Relaxed structures: Mg3Sn on amorphous SiO2

The learned potential PET-MAD made the oxide and the electrode by melting and quenching. DFT then relaxed the atoms toward forces of 0.1 eV/Å.

A periodic stack of oxide and electrode (Mg38O68Si34Sn12), relaxed in r2SCAN:
152
Lattice="10.5 0 0 0 10.5 0 0 0 25.95" pbc="T T T"
O 2.446 3.631 0.077
Si 2.614 7.746 0.099
O 4.498 2.013 0.239
O 6.836 7.908 0.193
Si 5.471 8.834 0.235
O 2.309 6.207 0.528
O 8.851 3.479 0.921
Si 8.285 8.117 0.932
Si 3.381 2.818 1.086
O 6.919 1.644 1.206
O 2.244 8.795 1.28
O 9.026 6.799 1.579
O 5.184 9.147 1.803
O 2.348 1.86 1.886
Si 8.231 2.302 1.892
O 9.309 1.128 2.212
O 4.112 3.777 2.187
O 7.868 9.049 2.192
Si 2.031 9.174 2.851
Si 6.387 9.162 2.854
O 0.444 9.6 2.951
Si 9.38 6.408 3.101
O 7.783 2.892 3.351
Si 10.038 0.368 3.456
Si 2.201 1.496 3.463
O 0.141 5.403 3.546
O 2.806 10.466 3.5
O 2.633 7.876 3.645
O 6.399 0.042 3.676
Si 4.029 3.841 3.807
O 8.048 5.805 3.818
O 6.171 7.895 3.828
O 0.669 1.423 4.008
O 9.956 7.552 4.174
O 2.975 2.676 4.281
O 3.654 5.367 4.252
O 5.439 3.427 4.472
O 8.908 10.483 4.597
Si 6.964 2.981 4.745
Si 3.161 6.833 4.775
Si 7.321 0.083 5.013
Si 0.257 6.32 4.962
Si 8.06 5.624 5.445
Si 6.025 7.868 5.437
O 7.066 1.578 5.605
O 1.738 6.523 5.582
O 4.41 7.509 5.646
O 7.574 4.11 5.746
O 6.701 9.324 5.913
O 9.6 5.798 6.011
O 6.955 6.671 6.053
Mg 5.625 4.557 8.366
Sn 0.808 10.367 8.503
Mg 8.574 0.991 8.699
Mg 2.825 8.43 9.328
Mg 5.763 1.734 9.728
Sn 8.213 3.74 9.723
Sn 5.155 6.934 9.873
Sn 0.282 7.404 9.881
Sn 3.361 3.21 10.136
Sn 6.664 9.565 10.086
Mg 0.316 2.372 10.252
Mg 8.021 6.887 10.511
Mg 2.483 0.53 10.833
Mg 9.632 9.839 10.863
Mg 5.788 4.361 11.298
Mg 2.726 5.887 11.392
Mg 10.086 4.878 11.742
Mg 4.316 9.068 11.855
Mg 8.142 1.968 12.004
Mg 1.203 8.377 12.415
Mg 5.039 1.652 12.659
Mg 1.805 2.97 12.797
Mg 7.521 9.518 12.846
Mg 5.828 6.894 12.955
Sn 8.715 6.792 13.512
Mg 10.368 0.551 13.558
Sn 4.082 4.6 13.849
Sn 2.809 0.192 13.923
Mg 7.101 4.273 13.916
Mg 0.992 5.545 14.363
Mg 3.224 7.49 14.428
Mg 5.288 9.5 14.811
Mg 7.357 1.17 14.894
Mg 9.626 3.196 14.987
Mg 0.461 8.335 15.329
Mg 4.592 1.885 15.635
Mg 7.918 8.629 15.715
Mg 5.647 6.278 15.903
Mg 1.611 1.947 16.001
Sn 9.808 0.244 16.447
Mg 8.708 5.821 16.381
Sn 6.878 3.54 16.625
Mg 3.39 4.235 16.662
Sn 0.619 4.561 17.126
Mg 2.826 6.83 17.666
Mg 1.909 9.674 17.876
Mg 9.67 8.274 18.221
Mg 9.071 2.764 18.354
Mg 5.442 4.915 18.616
Mg 6.656 7.745 18.74
O 3.447 10.296 19.101
O 0.788 8.743 19.287
Si 4.217 8.681 19.278
O 6.205 6.258 19.938
O 8.281 2.559 20.036
O 3.375 2.283 20.268
Si 8.188 9.318 20.298
O 7.235 0.135 20.393
Si 3.055 0.705 20.422
O 5.026 4.216 20.415
O 1.532 0.296 20.783
Si 0.638 9.408 20.757
O 4.004 8.475 20.947
Si 7.463 1.632 21.009
O 9.604 9.818 20.985
Si 4.565 2.873 21.238
Si 5.739 5.475 21.248
O 7.52 8.21 21.348
O 5.95 2.111 21.367
O 4.06 0.409 21.648
O 1.097 8.439 22.003
O 4.476 5.952 22.198
Si 4.248 9.422 22.248
O 6.867 4.934 22.324
O 8.17 1.452 22.478
O 3.991 3.413 22.664
Si 7.081 8.429 22.879
O 5.691 9.266 22.933
Si 4.046 4.884 23.383
O 3.079 9.386 23.367
Si 1.547 8.895 23.5
O 8.332 9.125 23.589
O 6.771 7.068 23.653
Si 6.779 5.484 23.892
Si 8.19 1.836 24.016
O 2.606 5.221 24.043
O 0.382 9.915 24.009
O 9.195 3.081 24.239
O 5.311 4.976 24.438
O 6.679 2.1 24.598
Si 9.389 9.748 24.616
O 1.659 7.853 24.734
O 7.985 5.169 24.94
O 8.823 0.699 24.99
Si 9.21 4.176 25.418
O 0.191 4.885 25.424
Si 1.828 5.004 25.478
O 5.77 10.298 25.549
O 4.183 8.02 25.645
Si 5.957 1.39 25.874
O 9.383 8.801 25.935

A periodic stack of oxide and electrode (Mg38O68Si34Sn12), relaxed in r2SCAN:
152
Lattice="10.5 0 0 0 10.5 0 0 0 26.9923" pbc="T T T"
O 1.371 6.497 0.147
O 3.638 0.666 0.174
O 2.697 4.207 0.642
O 5.33 9.251 0.933
Si 6.729 8.47 1.083
O 10.092 8.24 1.254
O 7.883 9.534 1.446
Si 4.268 10.367 1.412
Si 0.521 6.93 1.474
O 10.133 5.612 1.836
O 1.656 2.025 1.996
O 3.021 9.527 2.025
O 10.058 0.304 2.139
Si 2.476 3.453 2.086
O 6.587 7.318 2.247
Si 9.322 9.36 2.162
O 4.993 0.955 2.353
O 1.512 7.405 2.678
Si 0.292 1.592 2.799
O 9.911 2.983 2.816
O 3.857 3.201 2.852
O 1.584 4.418 3.024
Si 10.464 4.52 3.009
O 4.059 7.25 2.987
Si 2.806 8.285 3.038
Si 5.549 7.642 3.45
Si 4.656 1.979 3.563
O 9.075 8.798 3.666
O 5.676 9.282 3.749
O 0.641 1.094 4.319
O 5.937 2.626 4.277
O 9.981 5.194 4.354
O 2.726 9.001 4.493
O 3.705 1.109 4.593
O 7.424 4.872 4.95
O 5.819 7.328 5.049
Si 8.902 8.667 5.281
Si 5.942 8.972 5.354
Si 3.328 10.239 5.359
Si 6.644 3.493 5.494
Si 8.854 5.459 5.471
O 8.911 7.096 5.717
Si 0.454 0.515 5.82
O 7.46 9.297 5.795
O 10.092 9.615 5.889
O 7.888 2.535 5.993
O 4.691 9.693 6.134
O 2.017 0.043 6.368
O 5.615 3.864 6.63
O 9.334 4.563 6.747
O 10.358 1.644 6.809
Si 8.959 2.976 7.175
Mg 5.322 4.951 8.129
Mg 1.96 9.383 8.24
Mg 9.943 1.377 8.886
Sn 3.278 6.909 8.933
Sn 7.307 0.153 9.928
Sn 7.719 5.454 9.854
Mg 0.32 6.646 9.887
Mg 5.022 2.012 10.182
Mg 2.589 4.25 10.233
Sn 10.144 3.932 10.348
Mg 4.679 9.142 10.324
Sn 2.562 0.68 10.498
Mg 0.039 9.586 10.561
Mg 7.683 8.041 11.112
Mg 7.784 2.684 11.45
Mg 5.292 4.922 11.502
Mg 2.699 7.014 11.731
Mg 0.525 1.895 12.09
Sn 8.736 0.082 12.664
Mg 5.744 0.413 12.765
Mg 3.472 2.71 12.754
Mg 8.097 5.496 12.772
Mg 10.206 7.651 12.751
Mg 0.863 4.826 12.878
Sn 5.388 7.6 12.941
Mg 2.972 9.722 12.915
Sn 6.304 3.291 13.985
Mg 3.639 5.375 14.051
Mg 7.835 8.313 14.307
Mg 9.259 2.85 14.364
Mg 0.597 0.128 14.563
Sn 1.735 7.684 14.642
Sn 3.564 1.022 15.062
Mg 9.775 5.793 15.133
Mg 1.541 3.103 15.217
Mg 7.4 0.603 15.293
Mg 6.429 5.914 15.419
Mg 4.887 8.99 15.402
Mg 4.435 3.611 16.356
Mg 9.971 8.505 16.42
Mg 3.346 6.537 16.779
Mg 2.221 9.763 16.948
Mg 9.842 1.03 17.02
Mg 7.42 3.181 16.971
Mg 7.185 8.788 17.331
Mg 5.373 0.83 17.497
Mg 10.379 3.872 17.745
Sn 8.542 6.125 17.71
Sn 4.449 8.668 18.505
Mg 5.86 6.193 18.658
O 0.241 3.606 19.773
O 2.545 2.443 20.438
O 6.144 5.884 20.705
O 5.02 1.294 20.766
Si 0.973 2.449 20.786
O 0.371 0.951 20.872
O 0.054 8.672 20.973
Si 10.275 4.511 21.129
Si 3.943 2.469 21.232
O 8.662 4.497 21.212
O 4.572 3.94 21.295
O 0.3 6.02 21.413
Si 7.597 5.672 21.546
O 8.414 7.057 21.612
Si 10.01 7.389 21.822
Si 0.23 10.099 21.778
Si 5.275 5.194 22.008
O 0.577 3.42 22.062
Si 4.913 0.63 22.282
O 4.204 9.687 22.432
O 3.802 1.804 22.726
O 1.562 9.976 22.693
O 9.357 10.152 22.676
O 6.706 5.093 22.819
O 4.178 5.906 22.92
O 6.271 0.753 23.142
O 10.131 7.817 23.41
Si 2.91 9.46 23.42
O 2.816 7.899 23.832
Si 9.182 9.069 23.91
O 7.731 8.38 24.134
O 10.373 2.015 24.258
Si 3.85 6.737 24.293
Si 6.344 0.865 24.777
O 5.252 7.42 24.756
O 3.192 10.303 24.754
O 7.81 1.44 25.196
Si 6.51 8.332 25.213
O 9.584 10.002 25.192
Si 9.415 1.139 25.304
O 5.042 1.714 25.257
O 3.167 5.755 25.402
O 6.098 9.887 25.376
O 2.338 2.143 25.468
Si 0.798 2.622 25.512
Si 3.559 1.104 25.64
O 0.928 4.235 25.719
Si 2.055 5.175 26.475
O 10.26 1.818 26.567
O 7.03 7.777 26.639

A periodic stack of oxide and electrode (Mg38O68Si34Sn12), relaxed in r2SCAN:
152
Lattice="10.5 0 0 0 10.5 0 0 0 26.8076" pbc="T T T"
O 3.329 2.274 0.206
Si 2.358 5.359 0.368
Si 1.041 9.601 0.523
O 10.474 2.104 0.632
Si 10.232 6.8 0.741
O 0.798 5.57 0.818
O 0.553 8.153 0.98
O 3.191 4.538 1.531
O 5.655 8.196 1.573
Si 3.291 2.905 1.703
O 1.077 0.058 1.833
O 9.09 6.813 1.883
Si 0.603 1.596 2.046
O 1.909 2.457 2.438
O 4.576 2.307 2.512
O 6.237 0.169 2.579
Si 6.103 9.051 2.871
O 10.004 1.736 3.254
Si 5.653 1.463 3.386
Si 8.752 7.355 3.361
O 7.57 8.493 3.365
O 6.758 2.548 3.929
O 4.836 8.897 3.94
O 8.181 6.061 4.135
O 10.17 7.763 4.118
O 9.87 4.001 4.625
O 2.636 0.162 4.691
Si 9.913 2.385 4.735
O 5.113 0.771 4.782
O 3.195 2.711 4.901
Si 4.12 9.984 4.93
O 4.259 5.146 5.037
O 1.716 6.052 5.12
Si 8.923 5.177 5.256
Si 0.495 7.136 5.398
Si 7.103 2.952 5.476
Si 2.303 1.512 5.576
O 0.699 1.841 5.558
O 8.54 2.011 5.685
Si 4.184 3.664 5.747
O 7.678 4.395 5.939
Si 3.048 5.734 5.996
O 9.839 6.208 6.127
O 5.607 3.015 6.185
O 1.238 8.311 6.235
O 3.911 9.39 6.45
O 3.146 4.299 6.926
O 3.36 6.955 6.965
O 2.797 1.474 7.118
Si 2.619 8.422 7.212
Mg 9.137 1.692 7.891
Mg 4.01 0.237 8.124
Mg 2.433 3.027 8.435
Sn 10.265 4.255 8.98
Sn 6.685 0.84 9.239
Mg 9.794 7.019 9.769
Sn 9.495 9.822 9.766
Mg 2.004 8.819 9.855
Mg 7.637 3.408 10.13
Sn 4.714 4.179 10.492
Mg 0.129 1.987 10.639
Sn 2.928 0.896 10.719
Mg 6.888 6.377 10.781
Mg 1.891 4.679 10.964
Mg 5.831 9.316 11.021
Sn 3.986 7.129 11.222
Mg 8.119 0.767 11.846
Mg 9.465 5.05 11.828
Mg 5.315 1.721 12.073
Sn 1.042 7.172 12.226
Mg 0.511 10.122 12.326
Mg 8.556 8.141 12.404
Mg 6.887 4.202 12.862
Mg 2.097 2.204 13.096
Mg 3.45 9.537 13.063
Mg 3.994 4.769 13.283
Mg 9.64 2.568 13.48
Mg 5.705 7.323 13.503
Mg 6.405 10.086 13.904
Mg 1.151 4.844 14.058
Mg 9.233 10.308 14.683
Sn 1.573 0.134 15.093
Mg 6.896 2.243 15.117
Mg 0.268 7.734 15.079
Mg 8.868 5.024 15.21
Sn 5.938 5.258 15.568
Mg 7.617 7.96 15.676
Mg 3.09 3.152 16.008
Mg 3.329 6.423 16.144
Mg 4.513 9.663 16.171
Mg 10.362 2.135 16.591
Sn 0.837 5.087 16.926
Mg 7.7 0.048 17.505
Sn 5.307 1.722 17.505
Mg 7.411 3.811 17.73
O 9.559 0.991 17.996
Mg 5.775 7.497 18
Mg 8.905 6.44 18.064
Mg 4.571 4.559 18.255
Si 9.37 0.898 19.589
O 7.783 0.448 19.683
Sn 6.738 5.643 19.876
Si 6.245 1.225 20.053
O 9.679 2.382 20.26
O 10.274 10.247 20.31
O 10.422 7.545 20.7
O 5.333 10.465 20.686
O 0.452 4.784 20.953
Si 10.218 3.376 21.406
Si 10.273 9.045 21.404
Mg 6.914 3.37 21.634
Si 0.488 6.3 21.619
O 1.974 6.762 22.112
O 3.681 8.895 22.13
O 8.874 9.141 22.188
Si 4.954 9.923 22.169
O 8.917 3.885 22.327
O 0.63 2.507 22.435
O 1.048 9.163 22.422
O 6.245 9.092 22.706
Si 2.354 8.23 22.769
O 9.968 6.227 22.891
O 4.593 0.655 23.162
O 6.526 2.525 23.255
Si 7.731 9.088 23.318
Si 9.347 4.902 23.583
Si 5.378 1.81 24.042
Si 0.537 2.643 24.058
O 7.897 7.767 24.211
O 0.081 4.18 24.339
O 7.912 10.356 24.3
O 2.557 8.024 24.373
O 4.334 2.931 24.605
O 8.12 5.24 24.561
O 9.901 1.752 24.754
O 1.895 2.195 24.764
O 5.837 1.026 25.417
Si 8.053 6.668 25.353
Si 3.066 2.965 25.562
Si 7.2 0.251 25.702
O 2.529 4.467 25.839
O 4.754 8.343 25.839
Si 3.158 8.133 25.874
O 9.472 6.801 26.127
Si 9.78 1.206 26.262
O 10.475 10.24 26.298
O 6.818 6.785 26.399
O 8.21 1.149 26.587
O 2.481 9.406 26.625
O 7.014 9.402 26.569
O 2.936 6.813 26.793
Si 6.034 8.156 26.801

A periodic stack of oxide and electrode (Mg38O68Si34Sn12), relaxed in r2SCAN:
152
Lattice="10.5 0 0 0 10.5 0 0 0 26.3452" pbc="T T T"
O 3.379 8.634 0.007
Si 7.458 4.049 0.132
O 6.155 4.997 0.173
O 0.15 2.813 0.62
Si 4.644 5.36 0.626
O 8.808 4.765 0.672
O 2.767 2.254 0.847
O 8.009 8.565 0.901
O 7.261 2.796 1.135
Si 10.118 4.132 1.379
O 0.808 5.222 1.374
O 4.564 6.78 1.39
Si 3.485 7.978 1.507
O 4.171 4.277 1.721
Si 3.748 2.759 2.022
O 2.057 7.41 2.017
O 5.091 1.864 2.119
Si 8.924 8.527 2.234
O 9.88 9.843 2.172
O 9.909 7.247 2.282
Si 0.821 6.473 2.409
Si 6.574 2.363 2.526
O 3.947 9.082 2.579
O 9.813 3.828 2.964
O 1.002 1.215 3.067
O 7.456 1.175 3.196
O 3.056 2.718 3.483
O 8.012 8.666 3.546
Si 0.121 10.421 3.463
O 6.514 3.545 3.677
O 0.892 5.738 3.884
Si 4.454 9.082 4.123
Si 1.859 1.961 4.236
O 5.626 7.982 4.247
O 1.006 9.3 4.2
Si 0.079 4.386 4.292
O 4.874 0.123 4.463
O 9.583 0.414 4.615
O 7.891 6.31 4.555
Si 8.118 0.997 4.665
Si 7.196 7.795 4.671
O 0.957 3.148 4.931
O 3.276 8.786 5.201
O 2.244 0.829 5.327
Si 6.764 3.338 5.282
O 8.188 2.472 5.391
Si 1.925 9.667 5.534
O 7.109 0.192 5.638
O 9.596 4.646 5.56
Si 5.535 0.71 5.817
O 5.584 2.342 5.816
Si 8.339 5.718 6.039
O 7.037 4.613 6.232
O 7.374 8.086 6.209
Mg 9.805 3.075 7.004
O 5.138 10.498 7.185
Mg 6.899 9.422 7.435
Sn 0.937 9.236 7.918
Sn 9.695 6.56 8.32
Sn 9.151 0.451 8.517
Mg 3.882 10.041 8.623
Mg 1.287 1.59 9.028
Mg 7.114 5.494 9.123
Mg 0.946 4.622 9.495
Sn 5.159 7.566 9.482
Mg 2.185 7.477 9.858
Mg 7.874 8.441 10.061
Mg 9.099 2.915 10.276
Mg 3.901 5.092 10.41
Mg 3.977 1.716 10.818
Sn 6.209 3.494 10.921
Mg 10.253 10.099 11.142
Mg 6.952 0.759 11.162
Mg 9.568 6.603 11.482
Mg 4.887 9.24 11.843
Mg 6.364 6.411 11.942
Mg 1.283 2.506 12.178
Mg 1.679 5.509 12.554
Sn 1.812 8.526 12.556
Sn 9.107 1.61 12.963
Mg 8.05 9.122 13.087
Mg 4.053 3.783 13.263
Sn 3.28 0.676 13.48
Mg 7.124 3.702 13.708
Mg 3.996 6.975 13.8
Mg 0.497 10.466 14.342
Mg 10.492 7.215 14.45
Mg 10.384 3.873 14.598
Mg 7.033 6.804 14.798
Mg 5.654 9.63 15.007
Sn 5.242 2.092 15.385
Mg 8.196 1.588 15.736
Mg 2.32 2.275 15.883
Mg 2.185 5.422 15.926
Mg 8.806 9.018 16.217
Sn 8.155 4.549 16.414
Sn 4.559 7.229 16.588
Mg 1.884 8.46 16.661
Sn 0.107 0.576 17.11
Mg 5.202 4.432 17.083
Mg 10.133 6.47 17.337
Mg 7.15 7.142 17.848
Mg 10.346 3.35 17.88
Mg 10.496 8.946 19.011
O 5.106 4.007 19.069
Mg 1.692 6.274 19.49
O 10.014 3.095 20.037
O 2.447 3.202 20.075
O 7.328 2.853 20.198
Si 3.754 4.177 20.201
O 3.373 5.697 20.175
Si 6.133 3.932 20.389
Si 0.984 3.886 20.671
O 6.758 5.386 20.809
Si 8.753 2.543 20.939
O 10.496 9.241 21.101
O 9.002 0.951 21.179
O 8.623 7.093 21.173
O 4.85 3.653 21.365
Si 7.372 6.358 21.942
Si 9.678 8.018 21.947
Si 9.759 10.418 22.127
O 0.935 3.067 22.151
O 8.531 3.136 22.422
O 6.439 7.538 22.563
O 8.86 9.203 22.76
O 0.079 7.14 22.946
O 7.922 5.531 23.214
O 0.099 0.538 23.366
O 2.218 4.896 23.44
Si 1.095 3.736 23.598
Si 8.588 4.132 23.685
O 4.731 9.275 23.901
O 3.042 7.287 24.015
Si 6.072 8.292 23.952
O 10.141 4.31 24.076
Si 0.235 7.44 24.553
Si 2.545 5.891 24.651
O 0.934 8.898 24.657
O 7.2 9.088 24.739
O 1.684 2.862 24.813
O 7.744 3.575 24.948
Si 3.996 8.215 24.919
Si 0.272 10.35 24.867
O 5.377 7.298 25.061
O 9.279 7.53 25.236
O 1.114 6.327 25.303
O 9.335 10.175 25.574
Si 8.436 8.839 25.714
O 3.563 5.302 25.75
O 1.213 0.639 25.88
Si 1.464 2.181 26.256

A periodic stack of oxide and electrode (Mg38O68Si34Sn12), relaxed in r2SCAN:
152
Lattice="10.5 0 0 0 10.5 0 0 0 26.88" pbc="T T T"
O 1.674 2.137 0.148
Si 0.975 6.423 0.102
Si 0.715 3.458 0.329
O 4.908 8.431 0.649
O 7.608 10.005 0.585
O 1.169 4.942 0.763
O 1.144 10.114 0.81
Si 5.769 5.489 1.191
O 0.632 7.535 1.239
O 7.008 6.612 1.334
O 10.123 3.076 1.479
O 4.348 6.143 1.633
Si 1.294 8.88 1.868
Si 4.274 7.756 1.972
Si 7.655 10.374 2.125
O 2.82 8.433 2.225
O 6.316 0.795 2.345
O 9.12 0.52 2.447
O 6.454 4.561 2.385
O 9.132 5.315 2.467
Si 7.596 5.743 2.604
Si 9.831 3.908 2.831
O 0.53 9.41 3.229
O 5.169 7.975 3.312
O 7.532 9.175 3.257
Si 10.268 0.303 3.593
O 0.7 4.085 3.68
Si 5.815 1.17 3.829
O 0.903 1.469 3.78
O 8.802 3.096 3.778
O 4.629 2.261 3.936
O 7.366 6.585 3.949
Si 6.622 8.03 4.034
O 7.203 1.48 4.617
Si 1.046 2.853 4.685
O 5.32 10.356 4.702
O 9.352 0.491 4.997
Si 8.729 2.154 5.107
O 2.517 3.198 5.274
Si 3.979 2.507 5.431
O 6.777 8.363 5.617
Mg 7.496 10.179 5.567
O 10.317 2.705 5.777
O 3.621 1.103 6.147
O 5.235 3.125 6.287
Si 4.752 10.425 6.334
O 8.019 2.619 6.558
O 6.208 0.694 6.898
Mg 6.945 7.06 7.144
Si 6.423 2.358 7.185
Sn 9.918 6.312 7.249
Mg 9.591 3.525 7.606
Sn 4.205 6.381 8.209
Sn 3.772 9.275 8.495
Mg 1.249 7.867 8.73
Mg 1.863 4.867 8.821
Mg 1.496 0.491 9.54
Sn 6.676 2.729 9.648
Sn 3.657 2.563 9.713
Sn 8.473 6.798 9.709
Mg 5.992 8.382 10.1
Sn 0.142 3.007 10.342
Mg 5.732 5.272 10.27
Mg 8.491 1.022 10.832
Sn 9.98 9.172 10.778
Mg 3.297 6.879 10.937
Mg 3.999 10.488 11.127
Mg 0.307 6.177 11.362
Mg 8.306 4.245 11.458
Mg 2.609 3.967 11.889
Mg 5.502 2.557 12.25
Mg 7.565 7.219 12.413
Mg 0.885 1.199 12.473
Mg 1.709 8.876 12.494
Sn 6.511 10.158 12.603
Sn 5.077 5.385 13.114
Mg 4.52 8.225 13.352
Mg 0.066 4.011 13.541
Mg 9.283 9.652 13.631
Mg 8.253 1.991 13.702
Mg 2.179 6.149 13.762
Mg 3.689 0.515 14.053
Mg 7.7 4.878 14.335
Mg 9.962 6.845 14.527
Mg 2.647 3.381 14.952
Mg 5.596 3.049 15.286
Mg 7.071 7.711 15.355
Mg 0.432 1.054 15.451
Mg 1.817 8.587 15.618
Mg 6.991 0.206 15.796
Mg 4.241 6.269 15.864
Sn 4.546 9.088 16.22
Mg 9.562 9.054 16.756
Mg 3.843 1.173 17.045
Mg 1.533 6.019 17.372
Mg 6.633 5.256 17.485
Sn 3.998 3.99 17.61
Mg 1.34 2.796 17.719
O 7.46 5.199 19.112
Si 0.303 4.588 19.349
O 1.229 6.1 19.555
O 1.18 3.109 19.797
O 9.619 4.536 20.475
Si 8.073 5.143 20.547
O 2.257 0.783 20.906
O 2.264 8.431 20.929
Si 1.714 6.852 20.968
Si 1.334 2.151 21.13
O 8.282 6.63 21.199
O 9.405 8.998 21.179
O 10.348 1.413 21.313
O 2.803 5.78 21.538
O 7.149 4.264 21.59
Si 2.146 9.868 21.756
O 0.384 6.877 21.862
Si 9.396 7.519 21.929
Si 9.835 10.433 21.877
O 2.013 3.224 22.226
O 4.57 3.925 22.401
Si 3.051 4.506 22.538
O 8.448 0.243 22.625
O 0.72 9.919 22.572
Si 6.163 3.693 22.724
O 6.52 2.099 22.983
O 3.184 10.025 22.992
O 9.094 7.479 23.521
Si 7.791 1.32 23.615
O 8.98 2.38 23.968
O 2.848 5.262 24.007
O 6.445 4.426 24.13
O 2.242 7.989 24.207
Si 2.666 9.566 24.467
Si 2.997 6.666 24.828
O 7.506 0.523 25.009
O 4.549 7.08 25.103
Si 9.073 7.178 25.104
O 1.574 0.066 25.162
O 6.42 8.765 25.435
Si 9.299 2.622 25.529
O 7.934 6.076 25.467
O 3.916 9.611 25.481
Si 7.091 4.695 25.566
O 0.023 3.652 25.749
O 8.93 8.682 25.722
O 10.416 6.557 25.774
Si 4.942 8.443 25.912
Si 7.661 9.667 25.898
O 7.976 3.41 26.098
O 9.902 1.213 26.199
O 2.434 6.625 26.341
Si 0.96 0.729 26.518
O 5.84 4.837 26.613

A periodic stack of oxide and electrode (Mg38O68Si34Sn12), relaxed in r2SCAN:
152
Lattice="10.5 0 0 0 10.5 0 0 0 24.7875" pbc="T T T"
Si 6.365 5.407 0.181
O 8.687 3.054 0.291
Si 3.559 6.355 0.315
O 2.725 4.961 0.494
O 5.172 10.075 0.461
O 7.746 10.337 0.634
Si 3.852 0.535 0.685
O 5.069 6.103 0.776
Si 0.088 7.582 0.805
O 0.428 5.999 0.858
O 8.966 7.643 0.869
O 2.599 10.065 0.975
O 0.636 3.306 1.071
Si 1.345 4.761 1.334
O 7.505 5.372 1.327
O 2.986 7.455 1.308
Si 9.66 2.787 1.558
O 3.967 1.624 1.884
Si 8.162 6.718 1.935
O 9.553 1.204 1.993
O 0.794 8.466 1.982
Si 2.401 8.801 1.967
Si 8.081 0.451 2.11
O 7.114 1.709 2.427
O 6.961 7.552 2.595
O 9.17 3.756 2.759
O 1.563 4.808 2.93
O 9.3 6.406 3.04
O 5.389 3.545 3.146
Si 4.215 2.356 3.325
O 3.206 9.167 3.297
O 7.833 9.881 3.314
Si 6.519 2.466 3.725
Si 7.082 8.518 3.891
O 2.814 2.783 4.007
O 5.282 1.51 4.301
Si 1.674 3.925 4.29
Si 9.17 3.757 4.376
O 5.585 8.627 4.478
Si 9.408 6.72 4.618
O 7.764 2.934 4.7
O 0.201 3.252 4.699
Si 3.916 8.701 4.713
O 8.204 7.806 4.91
O 3.195 7.249 4.987
O 0.417 7.031 5.054
O 8.981 5.191 5.235
O 2.083 4.942 5.448
Si 1.918 6.575 5.809
O 3.615 9.729 5.856
Mg 4.083 10.392 7.504
Mg 8.84 5.428 7.553
Mg 1.565 6.527 8.371
Mg 0.179 3.017 8.801
Mg 9.185 8.43 8.89
Sn 3.064 2.126 8.978
Sn 6.064 8.955 9.15
Mg 4.949 4.199 9.28
Mg 5.93 1.29 9.73
Mg 7.027 6.425 9.887
Sn 8.834 0.8 9.952
Mg 7.795 3.562 10.017
Mg 10.002 5.551 10.268
Sn 4.027 6.726 10.313
Mg 1.22 0.697 10.553
Mg 3.84 9.719 10.769
Mg 2.227 4.442 10.972
Mg 1.255 7.799 10.979
Mg 3.975 2.178 11.685
Mg 10.058 2.901 11.727
Sn 8.852 7.694 11.703
Mg 6.758 9.671 11.851
Mg 5.5 5.015 12.242
Mg 9.677 10.443 12.625
Mg 6.805 2.432 12.815
Mg 8.45 5.067 12.888
Sn 1.953 9.665 13.02
Mg 3.241 6.937 13.234
Mg 1.63 1.944 13.598
Sn 1.029 4.845 13.671
Mg 4.56 0.295 13.924
Mg 0.289 7.537 13.977
Mg 3.971 3.484 14.349
Sn 7.595 0.198 14.466
Mg 7.902 7.591 14.535
Mg 9.185 2.666 14.673
Sn 5.327 8.263 15.031
Mg 6.561 4.628 15.094
Mg 0.197 0.16 15.504
Mg 9.382 5.371 15.907
Sn 3.543 5.97 15.97
Mg 2.607 8.767 15.989
Sn 3.157 1.212 16.208
Mg 1.273 3.427 16.216
Mg 6.221 1.827 16.279
Sn 10.017 8.134 16.696
Mg 7.522 9.719 17.078
Mg 6.298 6.736 17.239
Mg 4.116 3.625 17.459
Mg 1.278 6.141 17.764
O 7.06 1.014 17.961
O 9.18 2.106 18.985
Si 7.607 1.718 19.288
O 1.507 2.162 19.322
O 6.272 7.067 19.333
Si 6.731 8.72 19.304
O 4.147 2.846 19.523
O 6.76 3.098 19.593
O 1.225 5.993 19.843
Si 10.466 2.265 19.915
Si 2.778 2.39 20.325
O 5.667 9.634 20.294
Si 5.43 3.444 20.415
O 5.173 5.032 20.472
O 10.359 3.756 20.616
O 7.863 8.822 20.593
O 7.507 0.927 20.728
Si 6.101 6.319 20.782
O 10.451 1.054 20.961
Si 1.109 4.703 20.965
O 2.974 7.487 21.084
O 2.391 3.744 21.158
Si 1.444 7.052 21.152
O 3.144 1.172 21.301
O 7.518 5.777 21.347
Si 6.945 9.995 21.288
O 0.546 8.334 21.475
O 5.411 7.343 21.826
O 5.317 2.836 21.91
O 1.097 5.796 22.172
Si 3.958 7.849 22.325
Si 0.014 0.808 22.54
O 7.752 2.963 22.63
O 3.765 9.431 22.637
Si 3.017 0.372 22.717
O 8.975 7.472 22.7
Si 8.226 6.085 22.78
Si 10.135 8.538 22.829
O 6.709 9.908 22.902
O 9.539 10.055 22.877
O 1.44 0.226 22.978
O 10.23 2.259 23.2
Si 6.258 2.858 23.233
O 9.25 4.891 23.229
Si 9.041 3.309 23.529
O 3.535 6.937 23.588
O 7.024 6.316 23.817
O 3.571 1.202 23.996
O 0.514 8.205 24.148
O 6.213 1.577 24.156
O 5.898 4.053 24.239
Si 6.496 0.023 24.406
